Relaxed surfaces of NiSnSe (P213)

Miller indices refer to the conventional cell with roughly a = 6.0 Å. A slab's termination, or an adsorbate's site, needn't be the most stable one. Unless it was free, the lattice is the bulk crystal's, which may come from another functional.

A (210) slab (16 Ni, 16 Se and 16 Sn atoms), relaxed in r2SCAN+rVV10:
48
Lattice="6.0346 0 0 0 13.4938 0 0 0 25.0017" pbc="T T F"
Se 5.503 10.414 7.918
Sn 3.159 3.722 8.044
Se 4.07 7.15 8.201
Sn 4.622 0.41 8.325
Ni 0.048 8.247 8.447
Se 1.839 12.862 8.491
Se 0.468 2.747 8.577
Ni 3.6 11.408 8.587
Sn 2.39 9.213 8.801
Sn 1.062 6.009 8.953
Ni 2.336 1.621 9.331
Ni 5.976 12.027 9.666
Ni 3.339 5.536 9.853
Se 5.416 5.039 10.815
Sn 5.168 8.438 10.815
Se 4.017 1.576 10.926
Ni 0.096 2.761 10.997
Sn 3.793 11.75 11.018
Sn 0.93 0.313 11.309
Ni 2.893 9.41 11.325
Sn 2.427 3.731 11.427
Se 0.732 10.511 11.429
Se 2.289 7.123 11.463
Ni 0.121 6.669 12.396
Ni 3.139 0.078 12.606
Se 5.307 13.118 13.539
Sn 5.445 3.016 13.575
Se 3.749 9.729 13.573
Sn 3.947 6.434 13.693
Ni 5.91 10.83 13.676
Ni 3.113 3.986 14.005
Sn 0.775 8.49 13.983
Se 1 5.171 14.076
Se 2.399 1.707 14.187
Sn 2.151 11.803 14.187
Ni 0.322 1.211 15.149
Ni 2.959 8.214 15.336
Ni 5.353 5.126 15.671
Sn 4.079 0.738 16.049
Sn 5.407 11.028 16.201
Se 3.485 4 16.424
Ni 0.583 8.833 16.414
Se 4.856 7.379 16.511
Ni 3.065 11.994 16.554
Sn 1.604 6.337 16.677
Se 1.053 13.091 16.8
Sn 0.142 3.025 16.958
Se 2.486 9.826 17.083

A (100) slab (8 Ni, 8 Se and 8 Sn atoms), relaxed in r2SCAN+rVV10:
24
Lattice="6.0346 0 0 0 6.0346 0 0 0 24.8949" pbc="T T F"
Se 2.113 2.047 7.262
Sn 0.895 4.982 7.452
Ni 3.03 0.064 8.018
Ni 0.056 2.797 8.223
Se 5.191 0.712 8.576
Sn 3.762 3.722 8.628
Sn 2.203 0.974 10.241
Se 0.81 3.924 10.211
Ni 5.945 0.019 10.837
Ni 2.962 3.234 11.05
Sn 5.245 2.319 11.702
Se 3.798 5.374 11.682
Se 2.236 2.357 13.212
Sn 0.789 5.336 13.193
Ni 3.073 0.216 13.845
Ni 0.09 3.036 14.058
Se 5.225 0.907 14.684
Sn 3.831 3.991 14.653
Sn 2.273 0.705 16.266
Se 0.844 3.729 16.319
Ni 5.979 5.814 16.672
Ni 3.005 3.081 16.877
Sn 5.14 1.964 17.443
Se 3.922 5.064 17.633

A (221) slab (24 Ni, 24 Se and 24 Sn atoms), relaxed in r2SCAN+rVV10 with the first 28 atoms held:
72
Lattice="8.5342 0 0 4.2671 12.8013 0 0 0 25.8881" pbc="T T F"
Se 9.563 4.293 10.676
Sn 8.534 7.477 10.702
Se 6.401 2.451 11.197
Sn 11.705 12.07 11.163
Ni 6.285 6.478 11.449
Ni 2.134 6.285 11.503
Se 1.105 0.737 11.682
Sn 6.401 10.342 11.652
Se 4.267 5.321 12.131
Sn 3.23 8.515 12.169
Ni 8.534 2.806 12.291
Ni 4.383 2.922 12.455
Sn 4.267 0.365 12.713
Se 9.563 9.982 12.688
Sn 7.438 4.959 13.175
Se 6.401 8.14 13.209
Ni 10.668 11.974 13.515
Ni 6.285 12.167 13.46
Sn 2.134 3.23 13.664
Se 9.639 6.426 13.694
Se 4.267 11.011 14.142
Sn 7.497 1.403 14.18
Ni 8.534 8.496 14.302
Ni 4.383 8.612 14.466
Se 5.295 2.87 14.699
Sn 4.267 6.055 14.725
Se 2.134 1.028 15.22
Sn 7.438 10.648 15.186
Se 2.051 3.937 7.019
Se 8.543 6.365 7.066
Sn 2.912 1.399 7.236
Se 5.443 2.213 7.563
Sn 11.277 11.886 7.634
Sn 7.531 9.487 8.171
Ni 4.05 3.985 8.286
Ni 9.706 7.693 8.434
Ni 8.71 4.503 8.464
Ni 7.154 6.833 8.748
Se 5.265 11.365 8.653
Sn 8.535 1.94 8.899
Sn 3.1 6.21 9.109
Se 10.667 9.657 9.146
Ni 6.303 0.803 9.392
Ni 2.086 0.557 9.475
Sn 6.225 4.591 9.514
Se 5.257 7.826 9.625
Se 8.525 12.406 10.01
Sn 3.179 2.703 10.276
Ni 4.271 9.919 10.292
Ni 8.647 10.045 10.446
Ni 2.051 5.05 15.455
Ni 6.369 4.866 15.591
Sn 10.714 8.855 15.591
Se 9.652 12.122 15.66
Ni 4.301 1.332 16.235
Sn 7.45 7.185 16.187
Se 8.517 4.116 16.291
Ni 8.672 1.609 16.568
Se 5.247 8.805 16.727
Sn 4.084 11.773 16.836
Sn 3.203 3.45 17.039
Ni 5.111 6.568 17.156
Ni 10.27 10.64 17.272
Se 2.574 6.502 17.42
Ni 6.379 10.639 17.508
Sn 6.375 1.775 17.599
Ni 9.392 8.063 17.578
Sn 2.87 0.15 17.929
Se 5.5 4.497 18.039
Se 8.431 9.922 18.475
Se 1.337 2.203 18.639
Sn 8.703 5.673 18.627

A (211) slab (20 Ni, 20 Se and 20 Sn atoms), relaxed in r2SCAN+rVV10 with the first 18 atoms held:
60
Lattice="8.5342 0 0 0 10.4523 0 0 0 26.3973" pbc="T T F"
Se 5.295 2.193 11.407
Sn 7.438 4.779 11.367
Ni 4.267 0.047 11.866
Ni 0.116 0.047 12.067
Se 1.105 5.677 12.638
Sn 3.23 8.263 12.599
Se 0 2.193 13.188
Ni 6.401 3.342 13.232
Se 6.401 7.357 13.232
Sn 6.401 10.053 13.232
Ni 2.018 3.531 13.299
Sn 4.267 4.779 13.266
Sn 3.171 1.294 13.831
Se 1.028 9.161 13.87
Ni 0 7.016 14.33
Ni 4.383 7.016 14.531
Se 5.372 2.193 15.102
Sn 7.497 4.779 15.063
Se 8.457 9.362 7.155
Sn 3.089 4.248 7.474
Se 1.094 2.144 7.634
Se 6.381 3.76 8.285
Sn 3.631 1.206 8.365
Sn 6.571 6.566 8.373
Ni 0.591 7.729 8.547
Sn 3.169 8.156 8.585
Ni 1.38 10.227 8.664
Se 1.121 5.541 8.884
Ni 7.238 9.509 9.053
Ni 8.496 3.495 9.394
Ni 4.365 3.472 9.565
Sn 7.542 1.307 10.136
Se 5.266 9.165 10.169
Se 4.246 5.719 10.61
Sn 2.122 3.114 10.747
Ni 2.125 6.828 10.694
Se 2.149 0.387 10.811
Ni 6.266 7.032 10.862
Sn 0.009 8.287 10.895
Sn 2.134 6.604 15.533
Se 2.097 3.913 15.685
Ni 2.153 10.329 15.725
Sn 0.027 1.277 15.773
Se 4.217 9.08 15.755
Ni 6.246 0.029 15.879
Sn 7.607 8.395 16.292
Se 5.092 5.906 16.515
Ni 4.241 3.68 16.734
Ni 0.194 3.572 17.108
Ni 7.303 6.044 17.125
Sn 3.3 1.431 17.369
Ni 1.177 7.006 17.776
Se 1.12 9.409 17.812
Sn 6.34 3.464 18.123
Ni 7.714 1.379 18.157
Sn 3.617 7.902 18.236
Se 5.753 0.23 18.261
Sn 2.438 4.738 18.52
Se 1.157 2.243 18.968
Se 8.311 5.642 19.071
